Relaxed structures from a DFT study of interstitial Ni inside the layer in free-standing monolayer 2H-WSe2

They can include metastable forms and reference structures, such as a clean host or a free molecule. Learned potentials proposed many of the starting structures, and made any amorphous part.

A slab (NiSe72W36, charge +2), relaxed in r2SCAN+rVV10:
109
Lattice="19.7951 0 0 -9.8975 17.143 0 0 0 19" pbc="T T F"
Se 9.9 13.199 7.738
Se -8.132 16.257 7.738
Se 8.135 16.259 7.737
Se 0.001 2.087 7.754
Se -6.44 13.242 7.754
Se 6.441 13.242 7.752
Se 3.326 1.95 7.871
Se 6.613 1.913 7.897
Se 9.898 1.911 7.904
Se 13.184 1.913 7.896
Se 16.471 1.95 7.87
Se -1.664 4.812 7.892
Se 1.665 4.812 7.892
Se 4.96 4.779 7.894
Se 8.254 4.759 7.904
Se 11.543 4.759 7.904
Se 14.836 4.78 7.894
Se -3.292 7.623 7.895
Se 0 7.636 7.895
Se 3.293 7.623 7.895
Se 6.589 7.6 7.894
Se 9.898 7.603 7.897
Se 13.207 7.601 7.894
Se -4.913 10.438 7.893
Se 4.914 10.437 7.892
Se 8.223 10.43 7.87
Se 11.573 10.431 7.871
Se -1.635 10.468 7.896
Se 1.635 10.468 7.895
Se -3.248 13.322 7.893
Se 0 13.325 7.894
Se 3.249 13.322 7.891
Se -4.896 16.191 7.87
Se -1.628 16.192 7.894
Se 1.63 16.191 7.893
Se 4.897 16.191 7.869
Ni 9.898 15.238 8.797
W 0.001 0.312 9.449
W -7.978 14.129 9.449
W 7.978 14.13 9.448
W 3.339 0.022 9.509
W 16.458 0.021 9.507
W -1.638 2.882 9.529
W 1.64 2.881 9.53
W -6.572 11.427 9.53
W 6.574 11.426 9.528
W 9.897 11.383 9.508
W -4.934 14.266 9.53
W 4.935 14.265 9.528
W 6.62 -0.001 9.557
W 9.898 0.007 9.572
W 13.176 -0.001 9.556
W 4.959 2.877 9.557
W 8.251 2.858 9.572
W 11.546 2.858 9.572
W 14.838 2.877 9.556
W 0 5.742 9.561
W 3.314 5.732 9.566
W 6.605 5.71 9.572
W 9.898 5.712 9.573
W 13.192 5.711 9.572
W 16.482 5.732 9.566
W 4.941 8.55 9.566
W -1.648 8.573 9.572
W 1.648 8.573 9.571
W 8.236 8.553 9.558
W 11.559 8.553 9.558
W 14.855 8.551 9.567
W -3.275 11.415 9.562
W 0.001 11.427 9.571
W 3.276 11.415 9.561
W -1.626 14.29 9.566
W 1.627 14.289 9.566
Se 9.897 13.36 11.034
Se -8.271 16.176 11.035
Se 8.272 16.176 11.035
Se 3.298 1.905 11.196
Se 6.597 1.903 11.23
Se 9.898 1.909 11.243
Se 13.2 1.903 11.23
Se 16.498 1.904 11.194
Se -1.656 4.776 11.217
Se 1.657 4.776 11.217
Se 4.953 4.766 11.239
Se 8.252 4.76 11.243
Se 11.544 4.76 11.243
Se 14.843 4.766 11.239
Se -3.295 7.621 11.244
Se 0 7.626 11.243
Se 3.296 7.621 11.244
Se 6.596 7.613 11.239
Se 9.898 7.622 11.231
Se 13.199 7.614 11.24
Se -4.94 10.463 11.217
Se -1.643 10.474 11.243
Se 1.645 10.473 11.242
Se 4.941 10.464 11.215
Se 8.246 10.477 11.196
Se 11.549 10.478 11.195
Se -3.283 13.333 11.216
Se 0.001 13.329 11.244
Se 3.285 13.333 11.215
Se -4.949 16.189 11.196
Se -1.643 16.192 11.239
Se 1.645 16.191 11.238
Se 4.95 16.188 11.194
Se 0 1.992 11.263
Se -6.523 13.291 11.263
Se 6.525 13.29 11.262

A slab (NiSe72W36), relaxed in r2SCAN+rVV10:
109
Lattice="19.7951 0 0 -9.8975 17.143 0 0 0 19" pbc="T T F"
Se 9.897 13.127 7.707
Se -8.072 16.296 7.706
Se 8.073 16.295 7.707
Se 0.001 2.074 7.804
Se -6.452 13.249 7.805
Se 6.453 13.249 7.805
Se 6.616 1.916 7.948
Se 13.18 1.916 7.948
Se 3.331 1.962 7.903
Se 16.465 1.962 7.903
Se -1.662 4.815 7.931
Se 1.664 4.815 7.931
Se 4.961 4.78 7.947
Se 14.836 4.78 7.947
Se -3.292 7.624 7.95
Se 0.001 7.635 7.949
Se 3.293 7.624 7.95
Se 6.59 7.601 7.948
Se 9.898 7.6 7.949
Se 13.207 7.601 7.948
Se -4.91 10.439 7.932
Se 4.911 10.439 7.932
Se 8.215 10.421 7.905
Se 11.581 10.421 7.905
Se -1.636 10.469 7.949
Se 1.637 10.469 7.949
Se -3.247 13.319 7.931
Se 0.001 13.326 7.949
Se 3.248 13.319 7.931
Se -4.884 16.19 7.903
Se -1.628 16.192 7.946
Se 1.63 16.192 7.946
Se 4.885 16.19 7.903
Se 9.898 1.909 7.96
Se 8.252 4.761 7.961
Se 11.544 4.761 7.961
Ni 9.899 15.237 8.513
W 0.001 0.22 9.429
W -8.058 14.176 9.431
W 8.059 14.176 9.43
W 3.349 0.029 9.528
W 16.448 0.029 9.529
W 9.898 11.372 9.531
W 6.616 -0.002 9.601
W 9.898 0.003 9.623
W 13.18 -0.002 9.601
W -1.64 2.888 9.562
W 1.641 2.889 9.562
W 4.956 2.874 9.602
W 8.252 2.859 9.625
W 11.545 2.859 9.625
W 14.84 2.874 9.602
W -3.307 5.727 9.614
W 0.001 5.732 9.606
W 3.309 5.727 9.614
W 6.601 5.714 9.625
W 9.898 5.711 9.626
W 13.195 5.714 9.625
W -4.942 8.558 9.615
W -1.646 8.574 9.622
W 1.647 8.574 9.622
W 4.943 8.558 9.615
W 8.238 8.558 9.603
W 11.558 8.558 9.603
W -6.567 11.421 9.563
W -3.283 11.42 9.606
W 0.001 11.426 9.621
W 3.285 11.42 9.606
W 6.569 11.421 9.563
W -4.926 14.264 9.562
W -1.634 14.288 9.613
W 1.635 14.288 9.613
W 4.927 14.264 9.562
Se -8.271 16.177 11.049
Se 8.273 16.177 11.048
Se 9.898 13.361 11.05
Se 3.287 1.893 11.227
Se 16.509 1.893 11.227
Se 8.252 10.493 11.229
Se 11.544 10.493 11.229
Se -4.964 16.186 11.227
Se 4.966 16.186 11.227
Se 0.001 1.942 11.251
Se 6.591 1.901 11.275
Se 9.898 1.905 11.293
Se 13.205 1.9 11.275
Se -1.651 4.763 11.261
Se 1.652 4.763 11.261
Se 4.948 4.761 11.284
Se 8.249 4.762 11.294
Se 11.548 4.762 11.294
Se 14.849 4.76 11.284
Se -3.296 7.62 11.288
Se 0.001 7.619 11.287
Se 3.298 7.62 11.288
Se 6.599 7.621 11.285
Se 9.898 7.628 11.277
Se 13.197 7.621 11.285
Se -4.949 10.475 11.261
Se -1.649 10.477 11.287
Se 1.651 10.477 11.287
Se 4.95 10.475 11.261
Se -6.566 13.316 11.252
Se -3.297 13.336 11.26
Se 0.001 13.332 11.287
Se 3.298 13.336 11.26
Se 6.567 13.316 11.252
Se -1.651 16.191 11.283
Se 1.653 16.191 11.284

A slab (NiSe72W36, charge +1, net moment 1 μB), relaxed in r2SCAN+rVV10:
109
Lattice="19.7951 0 0 -9.8975 17.143 0 0 0 19" pbc="T T F"
Se 9.898 13.062 7.696
Se -8.012 16.327 7.696
Se 8.013 16.327 7.696
Se 0 2.019 7.803
Se -6.499 13.277 7.803
Se 6.5 13.277 7.803
Ni 9.898 15.239 7.834
Se 3.349 1.969 7.896
Se 16.447 1.969 7.897
Se -1.662 4.8 7.921
Se 1.663 4.8 7.921
Se 4.967 4.779 7.946
Se 14.829 4.779 7.946
Se -3.297 7.621 7.942
Se 0 7.631 7.936
Se 3.298 7.621 7.942
Se 6.593 7.596 7.946
Se 13.203 7.596 7.946
Se -4.922 10.447 7.921
Se 4.923 10.447 7.921
Se 8.218 10.402 7.896
Se 11.578 10.402 7.896
Se -1.639 10.471 7.936
Se 1.64 10.471 7.936
Se -3.26 13.326 7.921
Se 0 13.332 7.942
Se 3.261 13.326 7.921
Se -4.868 16.202 7.896
Se -1.626 16.198 7.946
Se 1.627 16.198 7.946
Se 4.869 16.202 7.897
Se 6.624 1.92 7.952
Se 9.898 1.912 7.968
Se 13.172 1.92 7.952
Se 8.254 4.759 7.968
Se 11.542 4.759 7.968
Se 9.898 7.59 7.952
W 0 0.116 9.394
W -8.148 14.229 9.394
W 8.149 14.229 9.394
W 3.359 0.035 9.531
W 16.437 0.035 9.531
W -1.647 2.864 9.548
W 1.648 2.864 9.548
W -6.591 11.428 9.548
W 6.592 11.428 9.548
W 9.898 11.361 9.531
W -4.944 14.281 9.548
W 4.945 14.281 9.548
W 6.619 0.003 9.605
W 9.898 0.004 9.629
W 13.177 0.003 9.605
W 4.962 2.874 9.605
W 8.253 2.86 9.635
W 11.543 2.86 9.635
W 14.834 2.874 9.605
W 0 5.723 9.592
W 3.307 5.72 9.607
W 6.602 5.713 9.628
W 9.898 5.71 9.635
W 13.194 5.713 9.629
W 16.489 5.72 9.607
W -1.648 8.573 9.608
W 1.649 8.573 9.608
W 4.948 8.563 9.607
W 8.24 8.553 9.605
W 11.556 8.553 9.605
W 14.848 8.563 9.607
W -3.292 11.425 9.592
W 0 11.427 9.608
W 3.292 11.425 9.592
W -1.641 14.29 9.607
W 1.642 14.29 9.607
Se 9.898 13.367 11.038
Se -8.276 16.175 11.038
Se 8.277 16.175 11.038
Se 0 1.887 11.196
Se 3.286 1.898 11.229
Se 16.51 1.898 11.229
Se -1.645 4.746 11.247
Se 1.646 4.746 11.247
Se -4.96 10.489 11.247
Se 4.961 10.489 11.247
Se 8.248 10.492 11.229
Se 11.548 10.492 11.229
Se -6.614 13.343 11.196
Se -3.315 13.338 11.247
Se 3.316 13.338 11.247
Se 6.615 13.343 11.196
Se -4.961 16.183 11.229
Se 4.962 16.183 11.229
Se 6.592 1.901 11.285
Se 9.898 1.903 11.304
Se 13.204 1.901 11.285
Se 4.943 4.763 11.286
Se 8.247 4.763 11.304
Se 11.549 4.763 11.304
Se 14.853 4.763 11.286
Se -3.296 7.621 11.277
Se 0 7.615 11.272
Se 3.297 7.621 11.277
Se 6.595 7.624 11.286
Se 9.898 7.627 11.284
Se 13.201 7.624 11.286
Se -1.653 10.479 11.272
Se 1.654 10.479 11.272
Se 0 13.331 11.277
Se -1.651 16.185 11.286
Se 1.652 16.185 11.286

A slab (NiSe72W36), relaxed in HSE06:
109
Lattice="19.7233 0 0 -9.8616 17.0809 0 0 0 19" pbc="T T F"
Se 9.861 13.064 7.706
Se -8.028 16.241 7.707
Se 8.029 16.239 7.707
Se 0 2.074 7.8
Se -6.42 13.194 7.8
Se 6.42 13.194 7.8
Se 3.323 1.956 7.905
Se 16.401 1.956 7.905
Se -1.658 4.798 7.934
Se 1.658 4.798 7.934
Se -4.89 10.396 7.934
Se 4.89 10.396 7.934
Se 8.184 10.376 7.905
Se 11.54 10.376 7.905
Se -3.232 13.268 7.934
Se 3.232 13.268 7.934
Se -4.861 16.131 7.905
Se 4.861 16.131 7.905
Se 6.594 1.907 7.955
Se 9.862 1.9 7.968
Se 13.13 1.907 7.955
Se 8.222 4.741 7.968
Se 11.502 4.741 7.968
Se 4.944 4.761 7.952
Se 14.78 4.761 7.952
Se -3.28 7.594 7.954
Se 0 7.606 7.953
Se 3.28 7.594 7.954
Se 6.565 7.569 7.952
Se 9.862 7.568 7.955
Se 13.159 7.569 7.952
Se -1.629 10.428 7.953
Se 1.63 10.428 7.953
Se 0 13.275 7.954
Se -1.621 16.132 7.952
Se 1.621 16.132 7.952
Ni 9.862 15.181 8.451
W 0.001 0.215 9.412
W -8.03 14.124 9.412
W 8.03 14.123 9.412
W 3.342 0.03 9.526
W 16.382 0.029 9.526
W 9.862 11.323 9.525
W 9.862 0.001 9.627
W 8.222 2.847 9.63
W 11.502 2.847 9.63
W -1.636 2.876 9.558
W 1.637 2.876 9.558
W 4.938 2.862 9.604
W 14.786 2.862 9.603
W 0 5.709 9.605
W 3.296 5.704 9.615
W 6.577 5.691 9.627
W 9.862 5.688 9.63
W 13.147 5.691 9.627
W 16.428 5.704 9.615
W -1.641 8.54 9.622
W 1.641 8.54 9.622
W 4.924 8.525 9.615
W 8.207 8.524 9.603
W 11.517 8.524 9.603
W 14.799 8.525 9.615
W -6.544 11.376 9.558
W -3.272 11.377 9.605
W 0 11.382 9.622
W 3.272 11.376 9.605
W 6.543 11.376 9.558
W -4.907 14.21 9.558
W -1.628 14.233 9.615
W 1.628 14.233 9.615
W 4.907 14.21 9.558
W -3.269 17.076 9.603
W 3.269 17.076 9.603
Se 9.862 13.318 11.025
Se -8.248 16.113 11.025
Se 8.249 16.112 11.025
Se 0 1.926 11.235
Se 3.273 1.884 11.223
Se 16.451 1.884 11.223
Se 8.222 10.455 11.223
Se 11.502 10.455 11.223
Se -6.548 13.268 11.235
Se 6.548 13.268 11.235
Se -4.948 16.124 11.223
Se 4.949 16.124 11.223
Se 6.566 1.891 11.274
Se 9.862 1.896 11.294
Se 13.158 1.891 11.274
Se -1.645 4.741 11.256
Se 1.645 4.741 11.256
Se 4.929 4.742 11.283
Se 8.218 4.743 11.294
Se 11.506 4.743 11.294
Se 14.795 4.742 11.283
Se -3.285 7.591 11.285
Se 0 7.588 11.284
Se 3.285 7.591 11.286
Se 6.574 7.592 11.283
Se 9.862 7.6 11.274
Se 13.149 7.593 11.283
Se -4.933 10.437 11.256
Se -1.645 10.437 11.284
Se 1.645 10.437 11.284
Se 4.933 10.436 11.256
Se -3.288 13.285 11.256
Se 0 13.281 11.285
Se 3.288 13.285 11.256
Se -1.646 16.128 11.283
Se 1.646 16.128 11.283

A slab (NiSe72W36, charge -1, net moment 1 μB), relaxed in r2SCAN+rVV10:
109
Lattice="19.7951 0 0 -9.8975 17.143 0 0 0 19" pbc="T T F"
Se 9.897 13.142 7.72
Se -8.097 16.305 7.715
Se 8.1 16.307 7.716
Se 0 2.082 7.791
Se -6.453 13.243 7.784
Se 6.454 13.242 7.783
Se 6.612 1.911 7.939
Se 13.184 1.911 7.939
Se 3.327 1.958 7.903
Se 16.469 1.958 7.903
Se -1.663 4.814 7.932
Se 1.664 4.813 7.932
Se 4.96 4.778 7.943
Se 14.836 4.778 7.943
Se -3.292 7.623 7.942
Se 0 7.633 7.944
Se 3.293 7.623 7.942
Se 6.591 7.602 7.943
Se 9.898 7.601 7.945
Se 13.205 7.603 7.943
Se -4.91 10.438 7.926
Se 4.911 10.438 7.926
Se 8.218 10.426 7.906
Se 11.578 10.426 7.906
Se -1.636 10.466 7.941
Se 1.637 10.466 7.941
Se -3.251 13.317 7.925
Se 0.001 13.321 7.937
Se 3.252 13.316 7.925
Se -4.892 16.185 7.899
Se -1.632 16.187 7.94
Se 1.633 16.187 7.94
Se 4.894 16.185 7.899
Se 9.898 1.907 7.955
Se 8.251 4.76 7.956
Se 11.545 4.76 7.956
Ni 9.899 15.237 8.534
W 0.002 0.249 9.435
W -8.022 14.178 9.441
W 8.023 14.177 9.441
W 3.343 0.025 9.527
W 16.453 0.025 9.527
W 9.898 11.376 9.532
W -1.632 2.887 9.562
W 1.633 2.887 9.562
W 4.959 2.87 9.596
W 8.246 2.856 9.617
W 11.55 2.856 9.617
W 14.837 2.871 9.596
W -3.309 5.731 9.609
W 0.001 5.735 9.602
W 3.311 5.731 9.609
W 6.601 5.713 9.618
W 9.898 5.711 9.62
W 13.195 5.713 9.618
W -4.94 8.557 9.608
W -1.648 8.573 9.614
W 1.649 8.573 9.614
W 4.941 8.557 9.608
W 8.238 8.558 9.599
W 11.557 8.558 9.599
W -6.563 11.426 9.557
W -3.281 11.417 9.598
W 0.001 11.425 9.612
W 3.282 11.417 9.598
W 6.564 11.426 9.557
W -4.937 14.249 9.555
W 4.938 14.248 9.555
W -1.631 14.279 9.604
W 1.632 14.279 9.604
W -3.285 17.139 9.592
W 0.001 17.141 9.613
W 3.287 17.139 9.592
Se 9.898 13.382 11.036
Se -8.275 16.182 11.053
Se 8.277 16.182 11.052
Se 3.288 1.893 11.222
Se 16.509 1.893 11.222
Se 8.25 10.496 11.224
Se 11.545 10.496 11.224
Se -3.297 13.334 11.249
Se 3.298 13.333 11.249
Se -4.963 16.179 11.221
Se 4.965 16.179 11.221
Se 6.589 1.895 11.268
Se 9.898 1.902 11.28
Se 13.207 1.895 11.268
Se 0 1.955 11.265
Se -1.653 4.765 11.255
Se 1.654 4.765 11.255
Se 4.948 4.759 11.277
Se 8.248 4.759 11.285
Se 11.548 4.759 11.285
Se 14.848 4.759 11.277
Se -3.296 7.622 11.283
Se 0 7.621 11.28
Se 3.297 7.622 11.282
Se 6.598 7.621 11.278
Se 9.898 7.628 11.271
Se 13.198 7.622 11.278
Se -4.946 10.473 11.253
Se -1.648 10.476 11.278
Se 1.649 10.476 11.278
Se 4.947 10.474 11.253
Se -6.558 13.305 11.264
Se 0.001 13.328 11.279
Se 6.559 13.305 11.264
Se -1.653 16.185 11.27
Se 1.654 16.185 11.27

A slab (NiSe72W36, charge -1, net moment 1 μB), relaxed in HSE06:
109
Lattice="19.7233 0 0 -9.8616 17.0809 0 0 0 19" pbc="T T F"
Se 9.863 13.082 7.72
Se -8.06 16.256 7.717
Se 8.061 16.256 7.717
Se 0 2.089 7.783
Se -6.418 13.188 7.774
Se 6.419 13.188 7.774
Se 6.59 1.905 7.944
Se 13.135 1.905 7.944
Se 3.318 1.955 7.901
Se 16.407 1.955 7.901
Se -1.658 4.802 7.931
Se 1.659 4.802 7.931
Se 4.943 4.763 7.946
Se 14.781 4.763 7.946
Se -3.28 7.596 7.946
Se 0 7.607 7.945
Se 3.281 7.596 7.946
Se 6.567 7.574 7.946
Se 13.157 7.574 7.946
Se -4.89 10.398 7.927
Se -1.629 10.427 7.942
Se 1.629 10.427 7.942
Se 4.891 10.398 7.927
Se 8.188 10.385 7.904
Se 11.536 10.385 7.904
Se -3.233 13.266 7.924
Se 0.001 13.273 7.94
Se 3.234 13.266 7.924
Se -4.87 16.126 7.898
Se -1.624 16.13 7.942
Se 1.625 16.13 7.942
Se 4.871 16.126 7.898
Se 9.862 1.901 7.959
Se 8.222 4.743 7.961
Se 11.503 4.743 7.961
Se 9.862 7.573 7.951
Ni 9.862 15.181 8.476
W 0.002 0.252 9.413
W -7.985 14.126 9.422
W 7.986 14.125 9.422
W 3.335 0.029 9.521
W 16.39 0.028 9.521
W 9.862 11.33 9.527
W -4.913 14.193 9.548
W 4.914 14.193 9.548
W 8.218 2.846 9.619
W 11.506 2.846 9.619
W -1.628 2.882 9.555
W 1.629 2.882 9.555
W 4.94 2.862 9.594
W 14.784 2.862 9.595
W -3.297 5.711 9.609
W 0.001 5.716 9.6
W 3.298 5.711 9.609
W 6.577 5.693 9.619
W 9.862 5.689 9.622
W 13.147 5.693 9.62
W -4.922 8.526 9.608
W -1.641 8.542 9.614
W 1.641 8.542 9.614
W 4.923 8.526 9.608
W 8.206 8.529 9.599
W 11.518 8.529 9.599
W -6.539 11.383 9.55
W -3.267 11.376 9.595
W 0 11.382 9.611
W 3.268 11.376 9.595
W 6.54 11.383 9.55
W -1.625 14.229 9.602
W 1.626 14.229 9.602
W -3.272 17.075 9.591
W 0.001 17.079 9.614
W 3.273 17.075 9.591
Se 9.862 13.346 11.007
Se -8.252 16.121 11.025
Se 8.254 16.121 11.024
Se 0 1.946 11.246
Se 3.273 1.886 11.214
Se 16.451 1.886 11.214
Se -1.646 4.748 11.249
Se 1.647 4.748 11.249
Se -4.929 10.438 11.246
Se 4.93 10.438 11.246
Se 8.22 10.462 11.218
Se 11.504 10.462 11.218
Se -6.536 13.259 11.248
Se -3.285 13.284 11.243
Se 3.286 13.284 11.243
Se 6.537 13.259 11.248
Se -4.947 16.117 11.211
Se 4.948 16.117 11.212
Se 6.564 1.887 11.263
Se 9.862 1.894 11.279
Se 13.16 1.887 11.263
Se 4.929 4.742 11.273
Se 8.218 4.742 11.283
Se 11.506 4.742 11.283
Se 14.795 4.742 11.274
Se -3.284 7.595 11.278
Se 0 7.593 11.276
Se 3.285 7.595 11.278
Se 6.574 7.595 11.276
Se 9.862 7.602 11.267
Se 13.15 7.595 11.276
Se -1.643 10.438 11.274
Se 1.643 10.438 11.274
Se 0.001 13.28 11.274
Se -1.647 16.126 11.267
Se 1.648 16.126 11.267

A slab (NiSe72W36, charge -2), relaxed in r2SCAN+rVV10:
109
Lattice="19.7951 0 0 -9.8975 17.143 0 0 0 19" pbc="T T F"
Se 9.901 13.151 7.726
Se -8.105 16.302 7.719
Se 8.107 16.303 7.72
Se 0 2.079 7.773
Se -6.458 13.238 7.766
Se 6.459 13.239 7.766
Se 6.609 1.905 7.93
Se 13.187 1.905 7.931
Se 3.327 1.953 7.898
Se 16.468 1.954 7.9
Se -1.665 4.806 7.935
Se 1.666 4.806 7.935
Se 4.959 4.776 7.94
Se 14.836 4.776 7.94
Se -3.293 7.622 7.936
Se 0 7.631 7.943
Se 3.293 7.623 7.935
Se 6.59 7.604 7.94
Se 9.898 7.603 7.94
Se 13.206 7.603 7.94
Se -4.911 10.439 7.922
Se 4.911 10.44 7.92
Se 8.217 10.43 7.907
Se 11.578 10.429 7.907
Se -1.636 10.466 7.937
Se 1.636 10.466 7.936
Se -3.26 13.319 7.928
Se 0.001 13.318 7.927
Se 3.26 13.318 7.926
Se -4.898 16.185 7.893
Se -1.635 16.182 7.94
Se 1.636 16.182 7.939
Se 4.899 16.184 7.894
Se 9.898 1.907 7.955
Se 8.251 4.759 7.953
Se 11.545 4.759 7.953
Ni 9.899 15.239 8.542
W 0.004 0.268 9.437
W -7.999 14.179 9.445
W 8.003 14.176 9.446
W 3.336 0.022 9.525
W 16.459 0.023 9.526
W 9.899 11.38 9.532
W -1.625 2.872 9.56
W 1.625 2.871 9.56
W 4.965 2.865 9.591
W 8.236 2.853 9.612
W 11.56 2.854 9.613
W 14.83 2.866 9.592
W 0 5.732 9.599
W 3.314 5.736 9.606
W 6.601 5.713 9.614
W 9.899 5.714 9.616
W 13.195 5.712 9.614
W 16.481 5.735 9.606
W -4.936 8.557 9.604
W -1.653 8.571 9.61
W 1.654 8.572 9.61
W 4.936 8.558 9.604
W 8.24 8.558 9.596
W 11.555 8.556 9.596
W -6.559 11.432 9.555
W -3.282 11.413 9.594
W 0.001 11.428 9.607
W 3.281 11.413 9.593
W 6.558 11.434 9.554
W -4.962 14.244 9.552
W 4.96 14.243 9.551
W -1.623 14.27 9.6
W 1.626 14.27 9.6
W -3.291 17.14 9.588
W 0.001 17.137 9.608
W 3.291 17.139 9.588
Se 9.899 13.395 11.027
Se -8.277 16.184 11.054
Se 8.282 16.183 11.051
Se 3.29 1.891 11.219
Se 16.506 1.891 11.219
Se -1.656 4.76 11.246
Se 1.657 4.759 11.245
Se -4.946 10.473 11.25
Se 4.946 10.474 11.249
Se 8.248 10.498 11.219
Se 11.547 10.497 11.22
Se -3.303 13.336 11.238
Se 3.304 13.334 11.239
Se -4.966 16.179 11.219
Se 4.968 16.178 11.219
Se 6.586 1.889 11.267
Se 9.898 1.901 11.27
Se 13.209 1.889 11.267
Se 0 1.956 11.279
Se 4.948 4.756 11.271
Se 8.248 4.758 11.278
Se 11.548 4.758 11.279
Se 14.848 4.757 11.272
Se -3.297 7.622 11.281
Se 0.001 7.62 11.273
Se 3.298 7.622 11.281
Se 6.596 7.622 11.273
Se 9.897 7.628 11.269
Se 13.199 7.622 11.274
Se -1.648 10.476 11.273
Se 1.648 10.476 11.273
Se -6.56 13.298 11.276
Se 0.001 13.324 11.28
Se 6.56 13.299 11.274
Se -1.655 16.181 11.261
Se 1.656 16.18 11.262

A slab (NiSe72W36, charge -2, net moment 2 μB), relaxed in r2SCAN+rVV10:
109
Lattice="19.7951 0 0 -9.8975 17.143 0 0 0 19" pbc="T T F"
Se 9.898 13.155 7.723
Se -8.094 16.277 7.723
Se 8.095 16.278 7.723
Se 0.001 2.078 7.768
Se -6.446 13.244 7.767
Se 6.447 13.244 7.767
Se 6.609 1.909 7.933
Se 13.187 1.909 7.933
Se 3.321 1.952 7.899
Se 16.475 1.952 7.9
Se -1.661 4.81 7.925
Se 1.662 4.81 7.925
Se 4.956 4.775 7.937
Se 14.841 4.775 7.938
Se -3.29 7.623 7.932
Se 0 7.634 7.936
Se 3.29 7.623 7.932
Se 6.589 7.605 7.937
Se 9.898 7.606 7.933
Se 13.207 7.605 7.938
Se -4.911 10.44 7.925
Se 4.913 10.44 7.925
Se 8.217 10.431 7.899
Se 11.579 10.432 7.899
Se -1.635 10.467 7.936
Se 1.636 10.466 7.936
Se -3.25 13.317 7.925
Se 0 13.321 7.932
Se 3.251 13.317 7.925
Se -4.895 16.184 7.899
Se -1.633 16.187 7.937
Se 1.634 16.187 7.937
Se 4.896 16.184 7.899
Se 9.898 1.906 7.951
Se 8.251 4.759 7.951
Se 11.545 4.759 7.951
Ni 9.898 15.237 8.544
W 0.001 0.272 9.442
W -8.011 14.148 9.442
W 8.011 14.148 9.442
W 3.34 0.021 9.527
W 16.456 0.021 9.527
W 9.898 11.381 9.527
W 6.613 -0.001 9.589
W 13.184 -0.001 9.589
W -1.618 2.882 9.554
W 1.619 2.882 9.554
W 4.957 2.867 9.589
W 8.243 2.853 9.61
W 11.553 2.853 9.611
W 14.839 2.867 9.59
W -3.305 5.735 9.601
W 0.001 5.736 9.593
W 3.306 5.735 9.601
W 6.598 5.713 9.609
W 9.898 5.719 9.61
W 13.198 5.713 9.61
W -4.933 8.553 9.601
W -1.648 8.57 9.607
W 1.649 8.57 9.607
W 4.934 8.553 9.601
W 8.243 8.558 9.589
W 11.554 8.558 9.589
W -6.559 11.441 9.554
W -3.278 11.415 9.593
W 0.001 11.426 9.607
W 3.279 11.415 9.593
W 6.561 11.441 9.553
W -4.941 14.244 9.554
W 4.942 14.244 9.554
W -1.627 14.279 9.601
W 1.628 14.279 9.601
W 0.001 17.141 9.609
Se 9.898 13.374 11.041
Se -8.283 16.168 11.041
Se 8.285 16.168 11.041
Se 3.282 1.894 11.216
Se 16.514 1.893 11.216
Se -1.651 4.764 11.244
Se 1.652 4.764 11.244
Se -4.947 10.471 11.244
Se 4.948 10.471 11.243
Se 8.248 10.495 11.216
Se 11.548 10.495 11.216
Se -3.295 13.332 11.244
Se 3.296 13.332 11.243
Se -4.965 16.179 11.216
Se 4.966 16.178 11.216
Se 6.587 1.896 11.264
Se 9.898 1.903 11.273
Se 13.21 1.896 11.264
Se 0.001 1.96 11.274
Se 4.944 4.758 11.266
Se 8.248 4.761 11.273
Se 11.548 4.761 11.273
Se 14.852 4.758 11.266
Se -3.294 7.62 11.277
Se 0.001 7.62 11.272
Se 3.295 7.62 11.277
Se 6.598 7.623 11.266
Se 9.898 7.632 11.264
Se 13.198 7.623 11.266
Se -1.647 10.474 11.272
Se 1.648 10.474 11.272
Se -6.548 13.303 11.274
Se 0.001 13.326 11.277
Se 6.549 13.303 11.274
Se -1.653 16.186 11.266
Se 1.654 16.186 11.266
